Relaxed structures from a DFT study of these cases:
- a 2-atom Ti cluster on monolayer WSe2
- a single Ti adatom on monolayer WSe2
- a 3-atom Ti cluster on monolayer WSe2
- a 4-atom Ti cluster on monolayer WSe2
- a 5-atom Ti cluster on monolayer WSe2
- a 6-atom Ti cluster on monolayer WSe2

They can include metastable forms and reference structures, such as a clean host or a free molecule. Learned potentials proposed many of the starting structures, and made any amorphous part.

A slab (Se32Ti5W16), relaxed in PBEsol:
53
Lattice="13.0828 0 0 6.5414 11.33 0 0 0 21.6103" pbc="T T F"
Se 8.177 0.929 1.948
Se 1.635 0.97 1.916
Se 4.879 0.962 1.94
Se 11.475 0.962 1.94
Se 6.517 3.788 1.948
Se 9.837 3.789 1.947
Se 4.869 6.619 1.941
Se 8.177 6.595 1.912
Se 11.485 6.619 1.941
Se 6.534 9.421 1.896
Se 9.819 9.421 1.896
Se 3.282 3.763 2.021
Se 13.071 3.763 2.022
Se 14.718 6.598 1.994
Se 13.094 9.442 1.966
Se 16.343 9.442 1.966
W 6.487 0.022 3.599
W 9.866 0.022 3.599
W 8.177 2.841 3.576
W 6.52 5.707 3.598
W 9.833 5.707 3.598
W 4.926 8.513 3.617
W 8.177 8.498 3.578
W 11.428 8.513 3.617
W 6.582 11.295 3.584
W 9.772 11.294 3.584
W 1.636 2.781 3.66
W 4.949 2.797 3.65
W 11.403 2.797 3.65
W 3.286 5.68 3.667
W 13.067 5.681 3.668
W 14.718 8.496 3.658
Se 8.177 0.928 5.229
Se 1.635 0.898 5.312
Se 6.59 3.894 5.349
Se 4.922 6.641 5.319
Se 8.177 6.636 5.267
Se 11.432 6.641 5.319
Se 14.718 6.61 5.341
Se 6.57 9.421 5.283
Se 9.784 9.421 5.283
Se 13.065 9.466 5.321
Se 16.371 9.466 5.321
Se 4.71 0.832 5.439
Se 11.644 0.832 5.439
Se 3.302 3.752 5.352
Se 13.052 3.751 5.352
Se 9.763 3.895 5.35
Ti 6.533 0.421 6.933
Ti 9.821 0.422 6.934
Ti 5.271 2.606 6.905
Ti 8.177 2.614 6.87
Ti 11.083 2.607 6.905

A slab (Se32Ti5W16), relaxed in rev-vdW-DF2:
53
Lattice="13.2181 0 0 6.609 11.4472 0 0 0 21.8338" pbc="T T F"
Se 1.652 0.975 1.949
Se 8.261 6.665 1.944
Se 6.603 9.522 1.928
Se 9.919 9.522 1.928
Se 8.262 0.939 1.981
Se 4.93 0.969 1.971
Se 11.593 0.969 1.971
Se 3.317 3.8 2.048
Se 6.587 3.829 1.979
Se 9.936 3.829 1.979
Se 13.206 3.799 2.049
Se 4.923 6.688 1.968
Se 11.599 6.689 1.968
Se 14.87 6.665 2.015
Se 13.227 9.542 1.992
Se 16.514 9.542 1.993
W 6.552 0.021 3.639
W 9.971 0.021 3.639
W 8.262 2.874 3.618
W 6.586 5.766 3.637
W 9.936 5.766 3.637
W 8.261 8.588 3.618
W 6.647 11.412 3.626
W 9.876 11.412 3.626
W 1.653 2.811 3.696
W 5.003 2.824 3.688
W 11.519 2.824 3.688
W 3.319 5.741 3.699
W 13.203 5.741 3.699
W 4.976 8.599 3.653
W 11.546 8.6 3.653
W 14.87 8.581 3.688
Se 8.261 0.937 5.28
Se 8.261 6.705 5.312
Se 6.636 9.517 5.33
Se 9.886 9.517 5.33
Se 1.652 0.908 5.356
Se 3.333 3.796 5.39
Se 13.19 3.796 5.39
Se 6.659 3.928 5.398
Se 9.864 3.929 5.4
Se 4.968 6.71 5.364
Se 11.554 6.71 5.364
Se 14.87 6.678 5.383
Se 13.204 9.557 5.362
Se 16.537 9.556 5.361
Se 4.77 0.85 5.496
Se 11.753 0.849 5.497
Ti 6.608 0.443 7.024
Ti 9.914 0.444 7.025
Ti 5.362 2.622 7.003
Ti 8.262 2.629 6.952
Ti 11.162 2.622 7.003

A slab (Se32Ti5W16, net moment 2 μB), relaxed in PBEsol:
53
Lattice="13.0828 0 0 6.5414 11.33 0 0 0 21.6103" pbc="T T F"
Se 1.634 0.96 1.927
Se 11.468 0.965 1.919
Se 4.894 6.612 1.907
Se 8.204 6.617 1.919
Se 6.553 9.448 1.913
Se 9.825 9.432 1.927
Se 16.35 9.43 1.907
Se 4.904 0.943 1.973
Se 8.179 0.941 1.973
Se 3.294 3.759 1.993
Se 6.54 3.78 1.973
Se 9.771 3.753 2.01
Se 13.079 3.775 1.981
Se 11.445 6.608 1.981
Se 14.706 6.602 1.955
Se 13.079 9.471 1.993
W 0.004 0 3.601
W 6.546 0.053 3.649
W 1.638 2.803 3.642
W 4.954 2.81 3.649
W 11.442 2.799 3.641
W 3.289 5.689 3.616
W 6.55 5.734 3.584
W 9.781 5.677 3.639
W 13.085 5.666 3.647
W 4.912 8.501 3.583
W 8.179 8.501 3.601
W 11.423 8.514 3.642
W 14.748 8.502 3.616
W 9.767 11.304 3.608
W 16.418 11.303 3.584
W 8.106 2.792 3.662
Se 1.617 0.922 5.31
Se 11.469 0.918 5.302
Se 3.276 3.791 5.32
Se 9.779 3.758 5.344
Se 13.078 3.764 5.309
Se 4.913 6.643 5.28
Se 8.166 6.64 5.302
Se 11.433 6.611 5.309
Se 14.735 6.619 5.301
Se 6.538 9.44 5.268
Se 9.784 9.437 5.31
Se 13.098 9.439 5.32
Se 16.386 9.431 5.28
Se 8.33 0.83 5.397
Se 4.759 0.859 5.408
Se 6.52 3.967 5.397
Ti 6.525 0.245 6.916
Ti 7.855 2.647 6.915
Ti 5.109 2.696 6.916
Ti 4.454 0.683 8.356
Ti 6.416 1.816 9.067

A slab (Se32Ti5W16, net moment 2 μB), relaxed in rev-vdW-DF2:
53
Lattice="13.2181 0 0 6.609 11.4472 0 0 0 21.8338" pbc="T T F"
Se 11.585 0.972 1.948
Se 4.945 6.681 1.94
Se 8.286 6.685 1.948
Se 6.619 9.545 1.943
Se 16.52 9.527 1.94
Se 8.267 0.948 2.001
Se 1.649 0.969 1.954
Se 4.958 0.955 2.001
Se 3.328 3.8 2.022
Se 6.607 3.824 2.001
Se 9.871 3.791 2.042
Se 13.213 3.816 2.008
Se 11.564 6.674 2.008
Se 14.86 6.671 1.987
Se 9.925 9.528 1.954
Se 13.216 9.567 2.022
W 0.004 0 3.639
W 6.619 5.793 3.625
W 4.963 8.589 3.625
W 8.263 8.589 3.639
W 9.868 11.421 3.639
W 16.588 11.421 3.625
W 6.617 0.056 3.686
W 1.652 2.833 3.676
W 5.009 2.841 3.686
W 8.182 2.816 3.697
W 11.564 2.827 3.676
W 3.323 5.747 3.656
W 9.883 5.739 3.676
W 13.219 5.724 3.686
W 11.541 8.599 3.676
W 14.9 8.59 3.657
Se 11.59 0.929 5.348
Se 4.963 6.711 5.329
Se 8.252 6.71 5.348
Se 14.886 6.686 5.349
Se 6.608 9.539 5.316
Se 16.555 9.528 5.329
Se 1.636 0.933 5.351
Se 4.819 0.875 5.447
Se 3.309 3.826 5.365
Se 9.88 3.796 5.384
Se 13.214 3.802 5.356
Se 11.551 6.68 5.356
Se 9.887 9.535 5.351
Se 13.229 9.538 5.365
Se 8.409 0.839 5.452
Se 6.583 4.001 5.452
Ti 6.582 0.266 7.007
Ti 5.174 2.705 7.007
Ti 7.936 2.674 6.988
Ti 4.554 0.721 8.541
Ti 6.542 1.869 9.158

A slab (Se32Ti6W16, net moment 4 μB), relaxed in r2SCAN+rVV10:
54
Lattice="13.1976 0 0 6.5988 11.4295 0 0 0 21.8" pbc="T T F"
Se 9.914 9.472 1.94
Se 1.622 0.966 1.975
Se 4.97 0.981 1.977
Se 8.29 0.967 1.976
Se 11.58 0.956 2.039
Se 3.313 3.809 1.987
Se 6.584 3.784 2.036
Se 9.9 3.813 2.026
Se 13.173 3.837 1.982
Se 8.239 6.628 1.981
Se 4.958 6.664 1.981
Se 14.842 6.664 1.983
Se 13.178 9.5 1.987
Se 16.493 9.533 1.977
Se 6.595 9.552 2
Se 11.536 6.696 2.051
W 14.824 2.896 3.626
W 16.503 5.727 3.643
W 8.26 8.542 3.614
W 14.852 8.56 3.641
W 18.125 8.573 3.64
W 9.894 11.382 3.55
W 13.242 11.427 3.609
W 0.033 0.002 3.702
W 8.255 2.834 3.681
W 4.914 2.853 3.693
W 11.57 2.881 3.684
W 6.584 5.713 3.67
W 9.869 5.721 3.683
W 13.211 5.715 3.676
W 11.522 8.618 3.704
W 16.501 11.415 3.664
Se 4.948 0.788 5.329
Se 8.248 0.937 5.329
Se 3.227 3.845 5.341
Se 9.896 3.812 5.345
Se 4.937 6.67 5.322
Se 8.235 6.679 5.335
Se 14.855 6.683 5.326
Se 6.607 9.445 5.34
Se 16.502 9.513 5.323
Se 13.269 9.569 5.339
Se 1.801 1.028 5.36
Se 11.544 0.965 5.363
Se 6.6 3.799 5.37
Se 13.212 3.811 5.353
Se 11.539 6.666 5.37
Se 9.752 9.608 5.383
Ti 4.769 2.707 6.995
Ti 11.524 8.795 6.986
Ti 6.78 11.357 6.967
Ti 4.785 0.062 7.77
Ti 2.487 1.174 7.836
Ti 9.267 10.067 7.847

A slab (Se32Ti6W16, net moment 4 μB), relaxed in r2SCAN+rVV10:
54
Lattice="13.1976 0 0 6.5988 11.4295 0 0 0 21.8" pbc="T T F"
Se 1.637 0.945 1.996
Se 4.966 0.974 2.011
Se 8.258 0.958 1.986
Se 11.527 0.96 1.976
Se 3.327 3.813 2.011
Se 6.589 3.804 2.036
Se 9.888 3.809 2.015
Se 13.193 3.818 1.983
Se 4.959 6.673 1.986
Se 8.242 6.659 2.015
Se 11.545 6.665 2.004
Se 14.839 6.671 1.97
Se 6.595 9.503 1.976
Se 9.903 9.517 1.983
Se 13.197 9.515 1.97
Se 16.5 9.526 1.986
W 14.842 2.88 3.631
W 16.489 5.76 3.644
W 14.843 8.569 3.646
W 9.915 11.414 3.631
W 13.233 11.4 3.644
W 19.74 11.397 3.62
W 8.245 2.833 3.68
W 4.944 2.855 3.696
W 11.563 2.852 3.654
W 6.576 5.724 3.68
W 9.901 5.716 3.674
W 13.213 5.722 3.658
W 8.251 8.588 3.654
W 11.562 8.582 3.658
W 18.141 8.57 3.66
W 16.493 11.426 3.66
Se 8.249 0.931 5.34
Se 1.651 0.953 5.287
Se 11.525 0.967 5.345
Se 9.908 3.805 5.326
Se 4.93 6.679 5.34
Se 8.249 6.678 5.326
Se 11.56 6.675 5.326
Se 14.843 6.688 5.326
Se 6.6 9.497 5.345
Se 13.213 9.51 5.326
Se 16.49 9.52 5.318
Se 5.013 0.855 5.406
Se 6.619 3.822 5.385
Se 13.195 3.813 5.354
Se 3.247 3.915 5.406
Se 9.9 9.52 5.354
Ti 4.764 2.751 6.961
Ti 0.173 0.1 7.078
Ti 3.163 0.283 7.166
Ti 1.826 2.598 7.165
Ti 1.417 0.818 9.082
Ti 3.476 2.007 9.153

A slab (Se32Ti6W16, net moment 2 μB), relaxed in r2SCAN+rVV10:
54
Lattice="13.1976 0 0 6.5988 11.4295 0 0 0 21.8" pbc="T T F"
Se 11.555 0.95 1.989
Se 1.649 0.956 1.992
Se 4.942 0.957 2.026
Se 8.257 0.964 1.989
Se 3.298 3.811 1.995
Se 6.613 3.829 1.971
Se 9.889 3.813 2.017
Se 13.186 3.816 1.992
Se 4.961 6.671 1.983
Se 8.244 6.669 2.006
Se 11.543 6.673 2.021
Se 14.857 6.663 1.988
Se 6.602 9.513 1.983
Se 9.888 9.501 1.967
Se 13.194 9.515 1.992
Se 16.51 9.517 1.968
W 4.987 2.925 3.644
W 3.326 5.73 3.65
W 14.879 8.574 3.632
W 6.602 11.402 3.649
W 9.857 11.357 3.643
W 13.235 11.412 3.642
W 16.506 11.4 3.634
W 11.551 2.848 3.663
W 8.206 2.86 3.663
W 14.828 2.868 3.654
W 6.587 5.716 3.666
W 9.879 5.723 3.677
W 13.214 5.712 3.663
W 4.95 8.572 3.659
W 8.243 8.579 3.666
W 11.52 8.608 3.663
Se 11.548 0.927 5.31
Se 1.625 0.97 5.33
Se 4.932 0.96 5.255
Se 3.27 3.824 5.334
Se 9.891 3.804 5.325
Se 13.186 3.816 5.332
Se 4.949 6.677 5.337
Se 8.23 6.677 5.338
Se 11.551 6.675 5.321
Se 14.871 6.679 5.316
Se 6.591 9.521 5.335
Se 16.496 9.522 5.329
Se 8.296 0.974 5.395
Se 13.203 9.473 5.392
Se 6.625 3.829 5.455
Se 9.896 9.492 5.452
Ti 6.476 0.066 6.912
Ti 4.953 2.624 7.048
Ti 3.517 0.118 7.062
Ti 7.354 2.442 7.656
Ti 11.461 9.557 7.673
Ti 5.233 0.792 8.945

A slab (Se32Ti6W16, net moment 2 μB), relaxed in r2SCAN+rVV10:
54
Lattice="13.1976 0 0 6.5988 11.4295 0 0 0 21.8" pbc="T T F"
Se 6.593 9.522 1.945
Se 8.227 0.94 2.028
Se 1.632 0.98 1.991
Se 4.985 0.985 1.953
Se 11.514 0.965 1.983
Se 3.317 3.81 2.028
Se 6.586 3.798 2.029
Se 9.906 3.79 2.01
Se 8.26 6.649 1.975
Se 11.569 6.636 1.994
Se 4.958 6.685 1.95
Se 14.828 6.679 1.969
Se 9.909 9.511 1.96
Se 16.497 9.54 1.969
Se 13.21 9.562 2.009
Se 13.244 3.78 2.066
W 3.339 0.037 3.582
W 6.578 5.751 3.642
W 16.502 5.787 3.623
W 8.224 8.567 3.624
W 11.565 8.56 3.628
W 14.878 8.581 3.643
W 18.146 8.581 3.631
W 19.741 11.406 3.621
W 6.556 0.035 3.687
W 1.728 2.827 3.709
W 4.935 2.811 3.676
W 8.255 2.842 3.672
W 11.543 2.825 3.688
W 9.904 5.704 3.662
W 13.233 5.725 3.68
W 16.497 11.408 3.669
Se 11.546 0.926 5.344
Se 9.903 3.811 5.341
Se 4.953 6.702 5.314
Se 8.246 6.682 5.308
Se 11.55 6.67 5.319
Se 14.864 6.699 5.332
Se 6.596 9.519 5.307
Se 9.893 9.536 5.258
Se 13.195 9.489 5.346
Se 16.508 9.515 5.328
Se 1.626 0.779 5.351
Se 8.259 0.962 5.393
Se 6.63 3.846 5.352
Se 13.227 3.785 5.372
Se 3.315 3.996 5.435
Se 4.745 0.87 5.513
Ti 4.887 2.86 6.881
Ti 6.381 0 7.031
Ti 1.983 2.649 7.027
Ti 1.796 0.005 7.719
Ti 10.564 10.046 7.684
Ti 3.965 1.089 8.122

A slab (Se32Ti6W16, net moment 4 μB), relaxed in r2SCAN+rVV10:
54
Lattice="13.1976 0 0 6.5988 11.4295 0 0 0 21.8" pbc="T T F"
Se 1.649 0.942 1.984
Se 8.249 0.943 1.985
Se 11.547 0.948 1.983
Se 4.949 0.964 2.034
Se 3.307 3.788 2.008
Se 6.592 3.787 2.008
Se 9.906 3.817 1.969
Se 13.189 3.816 1.969
Se 4.95 6.683 1.999
Se 8.258 6.668 1.981
Se 11.547 6.669 2.005
Se 14.836 6.669 1.98
Se 6.615 9.537 1.973
Se 9.899 9.532 2.013
Se 13.197 9.533 2.014
Se 16.481 9.536 1.975
W 8.291 2.842 3.644
W 14.805 2.84 3.642
W 11.547 2.862 3.645
W 6.623 5.705 3.634
W 16.471 5.708 3.632
W 18.148 8.639 3.622
W 3.279 0.014 3.679
W 6.618 0.015 3.68
W 9.899 0.002 3.658
W 13.197 0.003 3.657
W 4.95 2.866 3.692
W 9.892 5.697 3.659
W 13.204 5.698 3.659
W 8.233 8.561 3.655
W 11.548 8.57 3.672
W 14.862 8.56 3.656
Se 1.63 0.961 5.338
Se 8.269 0.961 5.339
Se 11.548 0.958 5.319
Se 9.918 3.803 5.328
Se 13.179 3.802 5.327
Se 4.948 6.665 5.285
Se 11.548 6.654 5.323
Se 9.889 9.52 5.327
Se 13.206 9.52 5.327
Se 4.949 0.931 5.383
Se 3.181 3.803 5.405
Se 6.719 3.8 5.412
Se 8.251 6.668 5.362
Se 14.844 6.668 5.362
Se 6.624 9.54 5.35
Se 16.473 9.54 5.351
Ti 4.948 3.072 6.959
Ti 4.95 8.373 7.07
Ti 3.616 5.692 7.162
Ti 6.29 5.694 7.153
Ti 4.955 6.95 9.07
Ti 4.958 4.568 9.152

A slab (Se32Ti6W16, net moment 2 μB), relaxed in r2SCAN+rVV10:
54
Lattice="13.1976 0 0 6.5988 11.4295 0 0 0 21.8" pbc="T T F"
Se 1.68 0.961 1.979
Se 4.963 0.956 1.98
Se 8.24 0.964 1.98
Se 11.546 0.951 2.013
Se 6.583 3.81 2
Se 9.908 3.804 2.005
Se 13.22 3.833 1.978
Se 4.941 6.653 2
Se 8.243 6.664 1.998
Se 11.541 6.675 1.959
Se 14.857 6.677 1.98
Se 6.599 9.535 2.005
Se 9.901 9.515 1.959
Se 13.208 9.53 1.969
Se 16.502 9.511 1.98
Se 3.246 3.778 2.078
W 0.062 0.036 3.645
W 11.611 2.893 3.645
W 9.921 5.73 3.649
W 13.19 5.76 3.633
W 8.274 8.584 3.649
W 11.553 8.576 3.635
W 9.934 11.4 3.633
W 16.445 11.399 3.633
W 4.964 2.822 3.675
W 14.726 2.789 3.694
W 8.235 2.855 3.657
W 6.593 5.711 3.67
W 16.473 5.744 3.674
W 14.843 8.578 3.654
W 18.138 8.563 3.657
W 13.2 11.422 3.654
Se 4.956 0.926 5.331
Se 8.217 0.977 5.345
Se 11.553 0.955 5.303
Se 3.261 3.788 5.338
Se 6.594 3.811 5.338
Se 9.902 3.81 5.338
Se 4.947 6.662 5.338
Se 8.262 6.675 5.315
Se 11.545 6.695 5.318
Se 14.828 6.687 5.331
Se 6.601 9.527 5.339
Se 9.921 9.509 5.318
Se 13.193 9.522 5.318
Se 16.502 9.485 5.345
Se 1.76 0.813 5.482
Se 13.132 3.976 5.483
Ti 10.046 0.085 7.043
Ti 14.611 2.72 6.978
Ti 13.081 0.225 7.094
Ti 11.684 2.644 7.095
Ti 11.374 0.852 9.054
Ti 13.46 2.055 9.061

A slab (Se32Ti6W16, net moment 2 μB), relaxed in r2SCAN+rVV10:
54
Lattice="13.1976 0 0 6.5988 11.4295 0 0 0 21.8" pbc="T T F"
Se 13.171 9.525 1.824
Se 4.93 0.973 1.903
Se 8.254 0.967 1.904
Se 11.548 1.001 1.889
Se 8.239 6.648 1.941
Se 11.567 6.644 1.94
Se 4.926 6.682 1.94
Se 14.817 6.683 1.949
Se 6.561 9.516 1.899
Se 16.481 9.536 1.889
Se 9.87 9.571 1.938
Se 1.662 0.971 1.982
Se 6.55 3.805 1.96
Se 9.914 3.838 1.952
Se 13.232 3.81 2
Se 3.289 3.856 1.986
W 11.603 8.602 3.545
W 13.16 11.352 3.53
W 16.532 11.422 3.544
W 3.365 0.052 3.606
W 4.881 2.805 3.597
W 11.551 2.85 3.625
W 8.248 2.876 3.579
W 6.557 5.732 3.608
W 9.908 5.74 3.623
W 13.211 5.735 3.634
W 16.483 5.797 3.624
W 8.187 8.567 3.569
W 18.105 8.592 3.591
W 14.768 8.651 3.565
W 19.724 11.412 3.561
W 1.697 2.87 3.653
Se 8.261 0.921 5.14
Se 9.893 9.464 5.212
Se 1.544 0.87 5.274
Se 11.525 0.942 5.266
Se 6.574 3.773 5.261
Se 9.893 3.823 5.271
Se 13.216 3.809 5.327
Se 4.941 6.72 5.287
Se 8.223 6.675 5.261
Se 11.591 6.746 5.292
Se 14.791 6.788 5.304
Se 6.562 9.526 5.251
Se 16.413 9.568 5.254
Se 3.367 3.924 5.376
Se 5.242 0.478 5.547
Ti 13.131 9.43 5.622
Ti 3.201 0.047 6.833
Ti 4.846 2.502 6.82
Ti 2.113 2.552 6.992
Ti 7.556 0.242 7.533
Ti 11.922 11.383 8.035
Se 13.487 9.386 8.237

A slab (Se32Ti6W16, net moment 2 μB), relaxed in PBEsol:
54
Lattice="13.0828 0 0 6.5414 11.33 0 0 0 21.6103" pbc="T T F"
Se 1.599 0.986 1.936
Se 4.94 0.991 1.91
Se 11.402 0.958 1.948
Se 4.911 6.625 1.92
Se 14.7 6.627 1.942
Se 6.536 9.43 1.909
Se 9.826 9.402 1.893
Se 16.351 9.456 1.947
Se 8.162 0.934 1.967
Se 13.13 3.748 2.035
Se 3.277 3.777 1.991
Se 6.546 3.776 1.976
Se 9.827 3.756 1.979
Se 8.19 6.597 1.951
Se 11.472 6.563 1.961
Se 13.098 9.467 1.957
W 3.28 0.003 3.509
W 6.515 0.026 3.627
W 4.918 2.822 3.635
W 8.18 2.805 3.638
W 6.519 5.696 3.617
W 9.82 5.654 3.638
W 16.353 5.732 3.602
W 4.909 8.503 3.61
W 8.169 8.513 3.601
W 11.466 8.484 3.591
W 14.735 8.516 3.625
W 16.336 11.318 3.645
W 19.567 11.308 3.584
W 1.701 2.797 3.692
W 11.451 2.797 3.665
W 13.126 5.673 3.659
Se 9.837 9.472 5.249
Se 1.618 0.746 5.308
Se 11.446 0.912 5.327
Se 6.599 3.819 5.345
Se 9.814 3.769 5.319
Se 4.909 6.639 5.303
Se 8.176 6.634 5.286
Se 11.452 6.615 5.299
Se 14.738 6.644 5.323
Se 6.545 9.446 5.292
Se 13.046 9.42 5.343
Se 16.36 9.438 5.312
Se 4.699 0.877 5.358
Se 8.154 0.951 5.382
Se 13.112 3.745 5.371
Se 3.3 3.945 5.4
Ti 4.9 2.764 6.834
Ti 1.943 2.586 6.934
Ti 6.148 0.042 6.984
Ti 1.693 0.052 7.641
Ti 10.511 10.054 7.675
Ti 3.863 1.105 8.095

A slab (Se32Ti6W16, net moment 2 μB), relaxed in rev-vdW-DF2:
54
Lattice="13.2181 0 0 6.609 11.4472 0 0 0 21.8338" pbc="T T F"
Se 4.981 0.995 1.943
Se 4.963 6.694 1.95
Se 6.604 9.532 1.943
Se 9.926 9.498 1.923
Se 1.614 0.99 1.967
Se 8.252 0.95 1.991
Se 11.526 0.966 1.984
Se 3.309 3.823 2.014
Se 6.618 3.816 2.003
Se 9.928 3.796 2.012
Se 11.589 6.633 1.993
Se 8.273 6.665 1.982
Se 14.852 6.697 1.971
Se 13.228 9.559 1.982
Se 16.518 9.555 1.976
Se 13.263 3.788 2.064
W 16.521 5.793 3.637
W 8.254 8.598 3.639
W 11.581 8.572 3.633
W 18.176 8.592 3.647
W 9.91 11.44 3.553
W 19.774 11.427 3.63
W 6.595 0.024 3.657
W 1.72 2.826 3.723
W 8.264 2.834 3.679
W 11.57 2.827 3.705
W 4.967 2.861 3.665
W 9.921 5.712 3.679
W 13.261 5.732 3.696
W 6.587 5.752 3.655
W 14.884 8.605 3.662
W 16.502 11.438 3.683
Se 4.958 6.708 5.347
Se 8.259 6.7 5.335
Se 11.572 6.68 5.347
Se 6.608 9.538 5.339
Se 9.938 9.563 5.296
Se 1.64 0.763 5.373
Se 4.777 0.89 5.377
Se 11.56 0.924 5.374
Se 8.233 0.957 5.425
Se 9.916 3.808 5.369
Se 13.252 3.785 5.417
Se 6.659 3.855 5.394
Se 3.34 3.974 5.436
Se 14.889 6.714 5.368
Se 13.182 9.529 5.383
Se 16.528 9.537 5.357
Ti 4.936 2.775 6.915
Ti 1.995 2.618 7.031
Ti 6.133 0.046 7.116
Ti 1.708 0.091 7.758
Ti 10.58 10.168 7.788
Ti 3.881 1.13 8.236

A slab (Se32Ti6W16, net moment 2 μB), relaxed in PBEsol:
54
Lattice="13.0828 0 0 6.5414 11.33 0 0 0 21.6103" pbc="T T F"
Se 4.922 0.947 1.938
Se 1.67 0.963 1.946
Se 8.163 0.952 1.933
Se 13.116 3.797 1.946
Se 11.443 6.613 1.921
Se 14.728 6.621 1.938
Se 9.814 9.436 1.921
Se 13.096 9.449 1.931
Se 16.354 9.426 1.933
Se 11.447 0.944 1.972
Se 6.519 3.774 1.962
Se 9.818 3.77 1.956
Se 4.892 6.591 1.962
Se 8.168 6.604 1.952
Se 6.539 9.45 1.956
Se 3.206 3.74 2.053
W 0.061 0.033 3.605
W 4.916 2.786 3.647
W 8.168 2.823 3.619
W 11.507 2.868 3.605
W 6.533 5.66 3.635
W 9.83 5.675 3.612
W 13.089 5.712 3.605
W 16.318 5.697 3.647
W 8.195 8.508 3.612
W 11.456 8.502 3.599
W 14.716 8.502 3.625
W 17.976 8.495 3.62
W 9.856 11.312 3.605
W 13.086 11.325 3.625
W 16.296 11.297 3.593
W 14.594 2.761 3.689
Se 4.917 0.917 5.321
Se 11.447 0.944 5.256
Se 8.157 0.97 5.33
Se 3.231 3.754 5.332
Se 6.539 3.774 5.31
Se 9.808 3.773 5.304
Se 4.902 6.608 5.31
Se 8.188 6.616 5.286
Se 11.443 6.638 5.287
Se 14.701 6.632 5.321
Se 6.537 9.44 5.303
Se 9.835 9.423 5.287
Se 13.079 9.439 5.294
Se 16.366 9.412 5.33
Se 1.775 0.792 5.469
Se 13.021 3.973 5.469
Ti 14.465 2.686 6.882
Ti 10.004 0.111 7.011
Ti 12.959 0.207 7.011
Ti 11.564 2.622 7.011
Ti 11.208 0.805 8.931
Ti 13.195 1.953 8.992

A slab (Se32Ti6W16, net moment 2 μB), relaxed in rev-vdW-DF2:
54
Lattice="13.2181 0 0 6.609 11.4472 0 0 0 21.8338" pbc="T T F"
Se 1.687 0.963 1.968
Se 4.973 0.958 1.968
Se 8.249 0.964 1.964
Se 11.568 0.955 2
Se 6.589 3.813 1.994
Se 9.917 3.811 1.988
Se 13.244 3.841 1.968
Se 4.944 6.661 1.994
Se 8.253 6.673 1.986
Se 11.561 6.684 1.951
Se 14.882 6.69 1.968
Se 6.607 9.545 1.988
Se 9.917 9.532 1.951
Se 13.23 9.546 1.96
Se 16.525 9.524 1.964
Se 3.246 3.782 2.079
W 0.065 0.032 3.646
W 11.627 2.902 3.646
W 13.223 5.772 3.641
W 11.574 8.59 3.639
W 9.958 11.427 3.641
W 16.468 11.415 3.629
W 4.968 2.818 3.686
W 14.741 2.787 3.711
W 8.251 2.852 3.662
W 6.601 5.719 3.676
W 9.933 5.736 3.652
W 16.49 5.755 3.686
W 8.281 8.596 3.653
W 14.868 8.59 3.662
W 18.161 8.582 3.661
W 13.221 11.442 3.661
Se 11.571 0.957 5.311
Se 8.273 6.684 5.336
Se 11.563 6.706 5.336
Se 9.937 9.523 5.336
Se 13.215 9.538 5.341
Se 4.969 0.926 5.365
Se 8.242 0.976 5.375
Se 3.259 3.79 5.373
Se 6.605 3.813 5.361
Se 9.911 3.814 5.352
Se 4.952 6.675 5.36
Se 14.853 6.702 5.365
Se 6.606 9.537 5.352
Se 16.533 9.512 5.375
Se 1.774 0.814 5.499
Se 13.158 3.991 5.5
Ti 14.597 2.704 6.983
Ti 10.13 0.125 7.104
Ti 13.092 0.23 7.115
Ti 11.703 2.638 7.116
Ti 11.33 0.817 9.046
Ti 13.361 1.989 9.091
